Relaxed surfaces of Ca2Ta2O7 (Fd-3m)

Miller indices refer to the conventional cell with roughly a = 10.4 Å. A slab's termination, or an adsorbate's site, needn't be the most stable one. Unless it was free, the lattice is the bulk crystal's, which may come from another functional.

A (211) slab (20 Ca, 70 O and 20 Ta atoms), relaxed in r2SCAN+rVV10:
110
Lattice="7.3571 0 0 0 18.021 0 0 0 25.639" pbc="T T F"
O 5.676 8.548 7.215
O 0.899 1.146 7.533
O 3.518 0.474 7.578
Ta 0.099 2.729 7.67
Ca 7.285 12.216 7.71
O 0.257 14.424 7.688
O 5.788 2.287 7.95
O 2.66 15.908 8.122
O 1.352 10.964 8.573
Ta 2.239 17.755 8.585
O 1.803 6.623 8.656
Ca 1.793 8.832 8.763
Ta 5.579 9.184 8.842
O 5.524 11.069 8.785
Ca 5.437 17.959 8.821
O 5.404 15.489 9.094
O 0.325 17.016 9.152
O 0.492 3.469 9.291
Ta 0.008 15.106 9.335
O 3.403 3.475 9.528
O 4.02 8.493 9.713
Ta 3.578 15.199 9.717
Ca 3.53 5.849 9.773
O 7.008 8.437 9.814
O 4.009 13.231 9.819
Ca 0.124 6.034 9.908
O 6.897 13.136 9.853
O 3.429 17.215 9.997
O 1.809 1.126 10.081
O 1.734 14.628 10.255
Ca 1.776 12.113 10.54
Ta 2.07 2.92 10.624
Ta 5.426 12.179 10.561
Ca 5.493 3.017 10.709
O 5.533 5.283 10.666
O 5.596 0.824 10.8
O 1.804 4.861 11.218
O 1.823 9.339 11.156
O 4.099 10.831 11.265
O 6.813 10.832 11.324
O 6.871 15.516 11.488
O 4.022 15.395 11.59
Ca 0.118 17.955 11.64
Ta 3.662 8.986 11.708
Ta 0.003 9.101 11.865
Ca 3.796 0.005 12.048
O 0.43 2.569 11.988
O 0.398 7.104 12.011
O 3.253 7.071 11.951
O 3.288 2.517 12.094
O 5.475 13.081 12.25
O 5.497 8.55 12.267
O 1.839 12.686 12.711
Ta 1.786 6.007 12.819
Ca 5.492 6.007 12.819
Ca 1.827 15.018 12.819
Ta 5.612 15.018 12.819
O 1.839 17.349 12.928
O 5.497 3.464 13.372
O 5.475 16.954 13.389
O 3.288 9.497 13.545
O 0.398 4.91 13.628
Ca 3.796 12.009 13.591
O 3.253 4.943 13.688
O 0.43 9.445 13.651
Ta 0.003 2.913 13.774
Ta 3.662 3.028 13.931
Ca 0.118 12.08 13.999
O 4.022 14.64 14.049
O 6.871 14.519 14.151
O 6.813 1.182 14.315
O 4.099 1.183 14.374
O 1.804 7.153 14.421
O 1.823 2.675 14.483
O 5.596 11.19 14.839
Ca 5.493 8.997 14.93
O 5.533 6.731 14.973
Ta 2.07 9.094 15.015
Ca 1.776 17.922 15.099
Ta 5.426 17.856 15.078
O 1.734 15.407 15.384
O 1.809 10.888 15.558
O 3.429 12.82 15.642
Ca 0.124 5.98 15.731
O 7.008 3.577 15.825
O 4.009 16.804 15.82
O 6.897 16.899 15.786
O 4.02 3.521 15.926
Ca 3.53 6.165 15.866
Ta 3.578 14.836 15.922
O 3.403 8.539 16.111
O 0.492 8.545 16.348
Ta 0.008 14.929 16.304
O 0.325 13.019 16.487
O 5.404 14.546 16.545
Ta 5.579 2.83 16.797
Ca 5.437 12.076 16.818
O 5.524 0.945 16.854
Ca 1.793 3.182 16.876
O 1.803 5.391 16.983
O 1.352 1.05 17.066
Ta 2.239 12.28 17.054
O 2.66 14.127 17.517
O 5.788 9.727 17.689
Ca 7.285 17.819 17.929
Ta 0.099 9.285 17.969
O 0.257 15.611 17.951
O 0.899 10.868 18.106
O 3.518 11.54 18.061
O 5.676 3.466 18.424

A (211) slab (32 Ca, 112 O and 32 Ta atoms), relaxed in r2SCAN+rVV10 with the first 60 atoms held:
176
Lattice="7.3571 0 0 0 18.021 0 0 0 32.0104" pbc="T T F"
O 5.518 3.412 13.304
O 5.518 16.927 13.304
O 0.42 4.913 13.639
O 3.259 4.913 13.639
O 0.42 9.419 13.639
O 3.259 9.419 13.639
Ta 0 3.004 13.881
Ta 3.679 3.004 13.881
Ca 0 12.014 13.881
Ca 3.679 12.014 13.881
O 4.098 1.094 14.124
O 6.937 1.094 14.124
O 4.098 14.609 14.124
O 6.937 14.609 14.124
O 1.839 2.595 14.459
O 1.839 7.101 14.459
Ca 1.839 0 14.943
Ta 5.518 0 14.943
O 5.518 6.758 14.943
Ta 1.839 9.011 14.943
Ca 5.518 9.011 14.943
O 5.518 11.263 14.943
O 1.839 10.92 15.428
O 1.839 15.426 15.428
O 4.098 3.412 15.763
O 6.937 3.412 15.763
O 4.098 16.927 15.763
O 6.937 16.927 15.763
Ca 0 6.007 16.005
Ca 3.679 6.007 16.005
Ta 0 15.018 16.005
Ta 3.679 15.018 16.005
O 0.42 8.602 16.248
O 3.259 8.602 16.248
O 0.42 13.108 16.248
O 3.259 13.108 16.248
O 5.518 1.094 16.582
O 5.518 14.609 16.582
O 1.839 0.751 17.067
Ca 1.839 3.004 17.067
Ta 5.518 3.004 17.067
O 1.839 5.256 17.067
Ta 1.839 12.014 17.067
Ca 5.518 12.014 17.067
O 5.518 4.913 17.552
O 5.518 9.419 17.552
O 0.42 10.92 17.887
O 3.259 10.92 17.887
O 0.42 15.426 17.887
O 3.259 15.426 17.887
Ca 0 0 18.129
Ca 3.679 0 18.129
Ta 0 9.011 18.129
Ta 3.679 9.011 18.129
O 4.098 2.595 18.371
O 6.937 2.595 18.371
O 4.098 7.101 18.371
O 6.937 7.101 18.371
O 1.839 8.602 18.706
O 1.839 13.108 18.706
O 5.591 8.554 7.231
O 0.901 1.132 7.542
O 3.492 0.425 7.553
Ta 0.108 2.725 7.645
O 0.247 14.346 7.695
O 5.783 2.282 7.773
Ca 7.251 12.159 7.752
O 2.646 15.864 8.093
O 1.343 10.939 8.619
Ta 2.213 17.737 8.579
O 1.763 6.617 8.655
Ca 1.802 8.813 8.779
O 5.489 11.041 8.849
Ca 5.444 17.95 8.764
Ta 5.526 9.165 8.869
O 5.39 15.442 9.067
O 0.314 16.965 9.08
O 0.392 3.431 9.305
Ta 7.356 15.068 9.327
O 3.306 3.484 9.494
Ta 3.558 15.174 9.654
Ca 3.498 5.818 9.759
O 6.989 8.43 9.832
O 3.989 8.488 9.757
Ca 0.107 5.991 9.915
O 6.872 13.101 9.889
O 3.995 13.206 9.852
O 3.432 17.164 9.962
O 1.793 1.079 10.082
O 1.731 14.595 10.246
Ta 2.005 2.889 10.633
Ca 1.791 12.087 10.575
Ta 5.398 12.176 10.629
O 5.596 0.822 10.728
O 5.501 5.295 10.665
Ca 5.47 3.023 10.755
O 1.784 4.872 11.211
O 1.813 9.346 11.188
O 4.079 10.82 11.327
O 6.808 10.824 11.383
O 6.851 15.451 11.441
O 4.014 15.348 11.58
Ca 0.079 0.007 11.723
Ta 3.646 8.993 11.789
Ta 7.339 9.057 11.796
Ca 3.787 0.01 11.974
O 3.297 2.514 12.017
O 0.453 2.629 12.016
O 0.394 7.094 12.03
O 3.244 7.076 11.965
O 5.49 8.552 12.288
O 5.471 13.043 12.331
Ta 1.812 5.979 12.811
Ca 5.495 6.008 12.831
O 1.827 12.669 12.762
Ca 1.84 14.989 12.777
Ta 5.552 15.041 12.754
O 1.855 17.272 12.844
Ca 1.816 6.006 19.18
Ta 5.49 6.035 19.199
O 5.533 12.763 19.166
Ca 5.519 15.046 19.233
O 5.505 17.366 19.249
Ta 1.873 14.994 19.256
O 1.811 3.462 19.722
O 1.793 16.992 19.679
O 4.073 4.92 19.98
O 6.923 4.938 20.046
O 4.132 9.385 19.994
O 6.975 9.5 19.993
Ca 0.109 12.004 20.036
Ta 3.66 2.957 20.215
Ta 7.324 3.021 20.221
Ca 3.758 12.007 20.287
O 0.336 14.687 20.431
O 3.129 1.19 20.627
O 3.172 14.584 20.57
O 0.4 1.194 20.684
O 5.491 2.668 20.823
O 5.463 7.142 20.799
O 1.822 6.719 21.346
Ca 1.791 8.991 21.255
O 1.917 11.192 21.282
Ta 5.684 9.125 21.377
Ta 1.719 17.859 21.381
Ca 5.47 17.948 21.436
O 5.41 15.44 21.764
O 5.472 10.935 21.929
O 7.11 12.871 22.048
Ca 3.785 6.023 22.095
O 3.193 16.934 22.122
O 3.311 3.584 22.178
O 0.316 16.829 22.159
O 0.31 3.526 22.253
Ca 7.176 6.196 22.252
Ta 7.236 14.861 22.357
O 6.985 8.53 22.516
O 4.071 8.583 22.705
Ta 3.677 14.967 22.683
O 3.993 13.07 22.931
O 1.712 14.593 22.943
Ta 1.848 2.849 23.141
O 1.811 0.973 23.162
Ca 5.48 3.201 23.232
Ca 1.766 12.085 23.246
O 5.021 1.075 23.392
O 5.441 5.397 23.355
Ta 5.892 12.298 23.431
O 6.324 14.171 23.917
O 2.104 9.732 24.238
O 3.926 15.689 24.315
Ca 3.573 17.876 24.258
Ta 3.787 9.289 24.366
O 4.58 10.882 24.468
O 7.171 11.589 24.458
O 1.913 3.46 24.779

A (100) slab with Ca4O4 beyond the crystal's formula (20 Ca, 60 O and 16 Ta atoms), relaxed in r2SCAN+rVV10:
96
Lattice="10.4044 0 0 0 10.4044 0 0 0 28.0256" pbc="T T F"
Ca 0.089 2.8 8.023
Ca 7.715 10.205 8.023
O 9.324 4.688 8.697
O 8.884 8.318 8.697
O 6.035 1.059 8.754
O 9.104 1.301 8.767
O 1.769 1.542 8.754
O 4.027 3.587 8.956
O 3.776 9.418 8.956
O 1.311 4.027 9.553
O 6.492 8.978 9.553
Ta 2.767 2.662 9.886
Ta 5.036 10.344 9.886
Ca 0.192 0.256 10.199
Ca 7.612 2.346 10.199
Ta 10.242 5.061 10.24
Ta 7.965 7.945 10.24
Ca 5.073 5.03 10.401
Ca 2.73 7.975 10.401
O 3.902 1.301 10.798
O 9.104 6.503 10.934
O 1.336 6.042 11.283
O 6.467 6.963 11.283
O 6.495 0.657 11.433
O 1.308 1.944 11.433
O 6.491 3.829 11.409
O 9.519 3.812 11.397
O 1.312 9.176 11.409
O 8.688 9.193 11.397
O 3.328 3.87 11.528
O 4.476 9.135 11.528
O 3.902 6.503 11.873
O 9.104 1.301 11.981
Ca 2.676 0.094 12.635
Ca 5.127 2.507 12.635
Ta 7.755 0.049 12.716
Ta 0.048 2.552 12.716
Ta 2.566 5.223 12.662
Ta 5.237 7.782 12.662
Ca 7.771 5.18 12.775
Ca 0.032 7.826 12.775
O 1.215 3.986 13.364
O 6.589 9.02 13.364
O 0.77 1.301 14.013
O 3.902 1.301 14.013
O 7.034 1.301 14.013
O 9.104 3.265 14.013
O 3.902 4.667 14.013
O 1.848 6.503 14.013
O 5.955 6.503 14.013
O 9.104 6.503 14.013
O 3.902 8.339 14.013
O 9.104 9.741 14.013
O 6.589 3.986 14.662
O 1.215 9.02 14.662
Ta 0.048 0.049 15.31
Ta 7.755 2.552 15.31
Ca 0.032 5.18 15.251
Ca 7.771 7.826 15.251
Ca 5.127 0.094 15.39
Ca 2.676 2.507 15.39
Ta 5.237 5.223 15.363
Ta 2.566 7.782 15.363
O 9.104 1.301 16.045
O 3.902 6.503 16.152
O 4.476 3.87 16.497
O 3.328 9.135 16.497
O 1.308 0.657 16.593
O 6.495 1.944 16.593
O 1.312 3.829 16.617
O 8.688 3.812 16.629
O 6.491 9.176 16.617
O 9.519 9.193 16.629
O 6.467 6.042 16.743
O 1.336 6.963 16.743
O 9.104 6.503 17.091
O 3.902 1.301 17.228
Ca 2.73 5.03 17.624
Ca 5.073 7.975 17.624
Ca 7.612 0.256 17.827
Ca 0.192 2.346 17.827
Ta 7.965 5.061 17.786
Ta 10.242 7.945 17.786
Ta 5.036 2.662 18.14
Ta 2.767 10.344 18.14
O 6.492 4.027 18.472
O 1.311 8.978 18.472
O 3.776 3.587 19.07
O 4.027 9.418 19.07
O 1.769 1.059 19.272
O 9.104 1.301 19.259
O 6.035 1.542 19.272
O 8.884 4.688 19.328
O 9.324 8.318 19.328
Ca 7.715 2.8 20.002
Ca 0.089 10.205 20.002

A (100) slab with Ca6O6 beyond the crystal's formula (22 Ca, 62 O and 16 Ta atoms), relaxed in r2SCAN+rVV10:
100
Lattice="10.4044 0 0 0 10.4044 0 0 0 28.0256" pbc="T T F"
Ca 7.839 0.083 8.03
Ca 2.289 4.922 8.049
Ca 5.139 7.773 8.094
O 3.353 2.976 8.608
O 0.33 5.988 8.597
O 6.04 1.291 8.81
O 3.721 6.358 8.827
O 6.89 6.548 8.832
O 9.027 8.684 8.817
O 3.916 9.541 8.812
O 9.091 1.349 8.988
O 6.469 9.123 9.427
O 1.221 3.866 9.73
Ta 5.113 0.115 9.889
Ta 7.855 7.753 9.909
Ca 7.73 2.455 10.316
Ta 2.69 2.714 10.286
Ta 0.069 5.329 10.276
Ca 5.28 5.365 10.34
Ca 2.719 7.922 10.289
Ca 10.202 10.38 10.296
O 3.85 1.274 10.888
O 9.051 6.507 10.89
O 1.218 1.776 11.301
O 9.532 3.884 11.317
O 3.48 4.013 11.366
O 1.387 6.117 11.355
O 6.497 7.131 11.448
O 1.279 9.116 11.376
O 4.471 9.144 11.425
O 6.436 0.701 11.467
O 6.478 3.923 11.456
O 8.456 9.098 11.456
O 9.042 1.303 12.015
O 3.918 6.542 12.001
Ta 10.361 2.585 12.639
Ta 5.223 7.929 12.646
Ca 2.603 0.017 12.692
Ca 5.263 2.517 12.743
Ca 7.833 5.264 12.686
Ca 10.326 7.916 12.738
Ta 7.741 10.371 12.692
Ta 2.617 5.308 12.786
O 1.306 3.935 13.178
O 6.484 9.127 13.547
O 3.902 1.308 14.013
O 0.699 1.362 13.965
O 9.104 3.31 14.013
O 3.902 4.511 14.013
O 1.884 6.494 14.023
O 5.92 6.494 14.003
O 9.104 6.533 14.013
O 3.902 8.484 14.013
O 9.104 9.732 14.013
O 7.104 1.362 14.06
O 1.319 9.127 14.479
O 6.498 3.935 14.848
Ta 5.187 5.308 15.239
Ca 5.201 0.017 15.334
Ca 2.54 2.517 15.283
Ca 10.375 5.264 15.339
Ca 7.882 7.916 15.287
Ta 0.063 10.371 15.333
Ta 7.847 2.585 15.386
Ta 2.581 7.929 15.379
O 9.166 1.303 16.011
O 3.885 6.542 16.025
O 1.368 0.701 16.559
O 1.325 3.923 16.57
O 1.307 7.131 16.577
O 3.333 9.144 16.6
O 6.525 9.116 16.649
O 9.752 9.098 16.57
O 6.585 1.776 16.724
O 8.676 3.884 16.709
O 4.323 4.013 16.66
O 6.416 6.117 16.67
O 3.953 1.274 17.138
O 9.157 6.507 17.136
Ca 0.073 2.455 17.71
Ta 5.114 2.714 17.74
Ta 7.734 5.329 17.75
Ca 2.524 5.365 17.686
Ca 5.085 7.922 17.737
Ca 8.005 10.38 17.73
Ta 2.69 0.115 18.137
Ta 10.352 7.753 18.116
O 6.582 3.866 18.296
O 1.334 9.123 18.598
O 9.116 1.349 19.037
O 1.763 1.291 19.216
O 4.083 6.358 19.199
O 0.913 6.548 19.194
O 9.181 8.684 19.208
O 3.887 9.541 19.214
O 4.451 2.976 19.418
O 7.473 5.988 19.428
Ca 2.664 7.773 19.932
Ca 10.368 0.083 19.996
Ca 5.514 4.922 19.976

A (100) slab with Ta4O12 beyond the crystal's formula (16 Ca, 68 O and 20 Ta atoms), relaxed in r2SCAN+rVV10:
104
Lattice="10.4044 0 0 0 10.4044 0 0 0 28.0256" pbc="T T F"
O 9.334 4.055 7.664
O 1.172 6.297 7.681
O 6.657 6.733 7.664
O 8.898 8.976 7.681
O 9.12 1.311 8.111
O 3.912 6.519 8.111
Ta 10.119 2.855 8.724
Ta 2.381 5.506 8.732
Ta 5.456 7.518 8.724
Ta 8.108 10.184 8.732
O 1.509 3.718 8.896
Ca 7.792 5.191 8.922
Ca 0.027 7.83 8.933
O 6.319 9.313 8.896
O 7.24 1.226 10.117
O 0.602 1.393 10.12
O 3.827 4.639 10.117
O 9.111 6.51 10.14
O 3.994 8.405 10.12
O 3.88 1.279 10.189
O 9.19 3.45 10.231
O 1.772 6.442 10.242
O 6.051 6.589 10.231
O 9.043 9.576 10.242
O 6.565 3.964 10.717
O 1.251 9.055 10.773
Ca 2.542 2.727 11.107
Ca 5.328 10.345 11.107
Ta 0.073 0.118 11.374
Ta 7.721 2.523 11.403
Ta 5.124 5.12 11.403
Ta 2.719 7.876 11.374
Ca 10.304 5.282 11.594
Ca 7.883 7.703 11.594
O 9.109 1.307 12.194
O 3.908 6.508 12.194
O 1.315 3.889 12.634
O 6.491 9.118 12.634
O 1.307 0.726 12.718
O 6.471 1.884 12.683
O 4.485 3.87 12.683
O 8.525 3.89 12.734
O 6.491 5.924 12.734
O 3.327 9.11 12.718
O 1.33 7.067 12.759
O 9.669 9.134 12.759
O 3.886 1.285 13.306
O 9.118 6.517 13.294
Ta 0.061 7.864 13.948
Ta 2.601 0 14.013
Ca 7.803 0 14.013
Ca 10.378 2.627 14.013
Ca 2.601 5.202 14.013
Ta 7.803 5.202 14.013
Ca 5.228 7.777 14.013
Ta 5.141 2.54 14.078
O 6.489 3.888 14.732
O 1.316 9.119 14.72
O 1.875 1.294 15.307
O 5.938 1.271 15.267
O 3.872 3.337 15.267
O 9.116 4.48 15.292
O 0.717 6.535 15.343
O 7.081 6.515 15.292
O 9.136 8.521 15.343
O 3.896 9.678 15.307
O 9.116 1.287 15.391
O 3.888 6.515 15.391
O 1.294 3.897 15.832
O 6.498 9.098 15.832
Ca 7.724 2.702 16.432
Ca 5.303 5.123 16.432
Ta 0.078 5.284 16.622
Ta 7.886 7.881 16.622
Ta 2.484 2.529 16.652
Ta 5.13 10.287 16.652
Ca 10.279 0.059 16.918
Ca 2.66 7.678 16.918
O 3.951 1.35 17.253
O 9.041 6.44 17.309
O 6.563 0.829 17.784
O 9.555 3.816 17.795
O 3.43 3.962 17.784
O 6.417 6.954 17.795
O 1.322 9.126 17.837
O 1.208 1.999 17.906
O 6.496 3.894 17.886
O 1.375 5.766 17.909
O 4.6 9.012 17.906
O 8.367 9.178 17.909
O 9.287 1.092 19.129
Ca 5.175 2.574 19.093
Ca 7.815 5.214 19.104
O 3.693 6.686 19.129
Ta 7.499 0.22 19.294
Ta 10.151 2.886 19.302
Ta 2.821 4.898 19.294
Ta 5.488 7.55 19.302
O 1.29 3.886 19.915
O 6.487 9.093 19.915
O 6.708 1.429 20.344
O 4.03 4.107 20.344
O 8.95 3.671 20.361
O 6.273 6.349 20.361

A (100) slab with Ta4O12 beyond the crystal's formula (16 Ca, 68 O and 20 Ta atoms, net moment 4 μB), relaxed in r2SCAN+rVV10:
104
Lattice="10.4044 0 0 0 10.4044 0 0 0 28.0256" pbc="T T F"
O 9.334 4.059 7.666
O 1.172 6.299 7.681
O 6.66 6.733 7.666
O 8.9 8.975 7.681
O 9.122 1.312 8.116
O 3.913 6.521 8.116
Ta 10.116 2.859 8.726
Ta 2.38 5.511 8.732
Ta 5.46 7.515 8.726
Ta 8.113 10.183 8.732
O 1.504 3.726 8.909
Ca 7.786 5.185 8.923
Ca 0.033 7.836 8.93
O 6.327 9.308 8.909
O 3.899 1.298 10.029
O 7.232 1.223 10.118
O 0.617 1.399 10.123
O 3.825 4.631 10.118
O 9.112 6.511 10.149
O 4 8.42 10.123
O 9.181 3.453 10.229
O 1.771 6.453 10.239
O 6.054 6.58 10.229
O 9.054 9.574 10.239
O 6.556 3.955 10.716
O 1.262 9.065 10.769
Ca 2.527 2.744 11.1
Ca 5.345 10.33 11.1
Ta 0.075 0.123 11.372
Ta 7.719 2.519 11.403
Ta 5.121 5.118 11.403
Ta 2.724 7.878 11.372
Ca 10.309 5.278 11.595
Ca 7.879 7.708 11.595
O 9.11 1.307 12.191
O 3.908 6.509 12.191
O 1.308 3.898 12.619
O 6.499 9.111 12.619
O 1.312 0.73 12.715
O 6.465 1.876 12.679
O 4.477 3.864 12.679
O 8.523 3.888 12.734
O 6.489 5.922 12.734
O 3.331 9.115 12.715
O 1.333 7.073 12.757
O 9.674 9.137 12.757
O 3.885 1.284 13.301
O 9.12 6.518 13.296
Ta 0.063 7.867 13.945
Ta 2.601 0 14.013
Ca 7.803 0 14.013
Ca 10.37 2.635 14.013
Ca 2.601 5.202 14.013
Ta 7.803 5.202 14.013
Ca 5.237 7.769 14.013
Ta 5.139 2.538 14.081
O 6.487 3.886 14.729
O 1.317 9.12 14.725
O 1.871 1.289 15.31
O 5.932 1.268 15.268
O 3.869 3.331 15.268
O 9.118 4.483 15.291
O 0.725 6.541 15.346
O 7.084 6.516 15.291
O 9.142 8.528 15.346
O 3.89 9.674 15.31
O 9.108 1.293 15.406
O 3.894 6.507 15.406
O 1.294 3.896 15.835
O 6.497 9.097 15.835
Ca 7.728 2.696 16.43
Ca 5.297 5.126 16.43
Ta 0.082 5.287 16.622
Ta 7.888 7.885 16.622
Ta 2.478 2.526 16.653
Ta 5.127 10.281 16.653
Ca 10.261 0.074 16.926
Ca 2.675 7.66 16.926
O 3.94 1.339 17.256
O 9.05 6.449 17.31
O 6.553 0.83 17.787
O 9.553 3.824 17.796
O 3.431 3.952 17.787
O 6.425 6.951 17.796
O 1.202 1.985 17.902
O 6.495 3.894 17.877
O 1.378 5.774 17.907
O 4.586 9.006 17.902
O 8.375 9.181 17.907
O 1.304 9.107 17.997
O 9.28 1.097 19.117
Ca 5.169 2.568 19.095
Ca 7.821 5.22 19.103
O 3.698 6.679 19.117
Ta 7.494 0.221 19.293
Ta 10.147 2.889 19.3
Ta 2.822 4.893 19.293
Ta 5.49 7.546 19.3
O 1.289 3.883 19.91
O 6.484 9.092 19.91
O 6.707 1.43 20.345
O 4.031 4.106 20.345
O 8.947 3.672 20.36
O 6.273 6.346 20.36

A (100) slab with Ta2O9 beyond the crystal's formula (14 Ca, 58 O and 16 Ta atoms), relaxed in r2SCAN+rVV10:
88
Lattice="10.4044 0 0 0 10.4044 0 0 0 25.4244" pbc="T T F"
O 6.174 0.512 6.878
O 7.07 1.391 6.983
O 1.541 1.286 7.709
O 9.178 3.883 7.675
O 9.133 9.154 7.703
O 3.717 9.325 7.659
O 1.537 4.056 8.113
O 6.417 8.818 8.078
Ta 5.005 10.129 8.594
Ta 10.266 4.866 8.694
O 9.17 6.502 8.7
Ta 8.088 8.122 8.743
O 4.155 1.522 8.82
Ta 2.421 2.439 8.753
Ca 0.132 0.035 8.956
Ca 7.802 2.589 9.003
Ca 2.724 7.839 9.097
O 6.682 0.554 9.855
O 1.324 5.99 10.001
O 3.28 3.818 10.169
O 6.698 7.253 10.202
O 1.378 9.125 10.154
O 4.478 9.232 10.2
O 1.448 1.826 10.276
O 6.671 3.789 10.287
O 9.714 4.002 10.254
O 8.733 9.01 10.287
O 9.198 1.352 10.605
O 3.918 6.597 10.666
Ta 2.634 5.223 11.231
Ta 7.788 0.054 11.326
Ca 5.076 2.834 11.408
Ta 5.302 7.765 11.403
Ta 0.075 2.62 11.526
Ca 7.67 5.316 11.467
Ca 0.097 7.873 11.538
Ca 2.618 10.323 11.617
O 1.303 3.98 12.108
O 6.52 9.205 12.14
O 7.069 1.399 12.57
O 3.902 1.385 12.712
O 9.104 3.269 12.712
O 3.902 4.645 12.712
O 9.104 6.541 12.712
O 1.864 6.56 12.676
O 5.939 6.56 12.748
O 3.902 8.534 12.712
O 9.104 9.876 12.712
O 0.734 1.399 12.855
O 6.501 3.98 13.317
O 1.283 9.205 13.285
Ca 5.185 10.323 13.807
Ta 7.728 2.62 13.898
Ca 7.707 7.873 13.886
Ca 2.727 2.834 14.016
Ca 0.133 5.316 13.957
Ta 2.501 7.765 14.021
Ta 0.015 0.054 14.099
Ta 5.169 5.223 14.193
O 9.01 1.352 14.819
O 3.886 6.597 14.759
O 6.355 1.826 15.148
O 1.132 3.789 15.137
O 9.475 9.01 15.138
O 8.494 4.002 15.171
O 1.106 7.253 15.223
O 3.326 9.232 15.225
O 4.524 3.818 15.255
O 6.425 9.125 15.27
O 6.479 5.99 15.423
O 1.122 0.554 15.569
Ca 5.079 7.839 16.328
Ca 0.001 2.589 16.421
Ca 7.672 0.035 16.468
O 3.649 1.522 16.604
Ta 5.382 2.439 16.672
Ta 7.942 4.866 16.73
O 9.037 6.502 16.724
Ta 10.12 8.122 16.682
Ta 2.798 10.129 16.83
O 6.266 4.056 17.312
O 1.387 8.818 17.347
O 6.262 1.286 17.716
O 9.03 3.883 17.75
O 9.075 9.154 17.721
O 4.087 9.325 17.766
O 0.734 1.391 18.442
O 1.63 0.512 18.546

A (100) slab with Ta2O9 beyond the crystal's formula (14 Ca, 58 O and 16 Ta atoms), relaxed in r2SCAN+rVV10:
88
Lattice="10.4044 0 0 0 10.4044 0 0 0 25.4244" pbc="T T F"
O 6.093 0.618 6.866
O 7.003 1.487 6.959
O 1.541 1.279 7.713
O 9.181 3.875 7.676
O 9.148 9.133 7.702
O 3.719 9.317 7.655
O 1.539 4.049 8.117
O 6.422 8.812 8.08
Ta 5.017 10.115 8.583
Ta 10.269 4.86 8.696
O 9.166 6.49 8.707
Ta 8.089 8.117 8.74
O 4.149 1.509 8.843
Ta 2.423 2.43 8.759
Ca 0.131 0.026 8.954
Ca 7.808 2.585 8.999
Ca 2.729 7.833 9.093
O 6.688 0.558 9.85
O 1.325 5.987 10
O 3.28 3.815 10.171
O 6.703 7.242 10.213
O 1.381 9.119 10.154
O 4.485 9.226 10.195
O 1.45 1.819 10.283
O 6.669 3.791 10.288
O 9.715 3.998 10.255
O 8.732 9.009 10.285
O 9.2 1.35 10.605
O 3.92 6.593 10.667
Ta 2.635 5.221 11.232
Ta 7.788 0.051 11.323
Ca 5.072 2.825 11.405
Ta 5.304 7.763 11.402
Ta 0.077 2.616 11.528
Ca 7.669 5.319 11.47
Ca 0.099 7.874 11.535
Ca 2.624 10.316 11.609
O 1.302 3.979 12.11
O 6.519 9.205 12.141
O 7.068 1.401 12.562
O 3.902 1.381 12.712
O 9.104 3.268 12.712
O 3.902 4.64 12.712
O 9.104 6.54 12.712
O 1.864 6.559 12.672
O 3.902 8.534 12.712
O 9.104 9.876 12.712
O 5.94 6.559 12.752
O 0.736 1.401 12.862
O 6.501 3.979 13.315
O 1.284 9.205 13.283
Ca 5.179 10.316 13.815
Ta 7.726 2.616 13.896
Ca 7.704 7.874 13.889
Ca 2.732 2.825 14.019
Ca 0.134 5.319 13.954
Ta 2.499 7.763 14.022
Ta 0.015 0.051 14.101
Ta 5.169 5.221 14.192
O 9.008 1.35 14.819
O 3.884 6.593 14.758
O 6.353 1.819 15.142
O 1.134 3.791 15.137
O 9.475 9.009 15.14
O 8.492 3.998 15.169
O 1.1 7.242 15.211
O 3.319 9.226 15.23
O 4.523 3.815 15.253
O 6.422 9.119 15.27
O 6.478 5.987 15.424
O 1.116 0.558 15.574
Ca 5.075 7.833 16.331
Ca 10.4 2.585 16.426
Ca 7.672 0.026 16.471
O 3.654 1.509 16.581
Ta 5.38 2.43 16.666
Ta 7.939 4.86 16.729
O 9.042 6.49 16.717
Ta 10.119 8.117 16.684
Ta 2.786 10.115 16.842
O 6.265 4.049 17.307
O 1.382 8.812 17.345
O 6.262 1.279 17.712
O 9.027 3.875 17.749
O 9.06 9.133 17.723
O 4.084 9.317 17.769
O 0.8 1.487 18.465
O 1.71 0.618 18.559
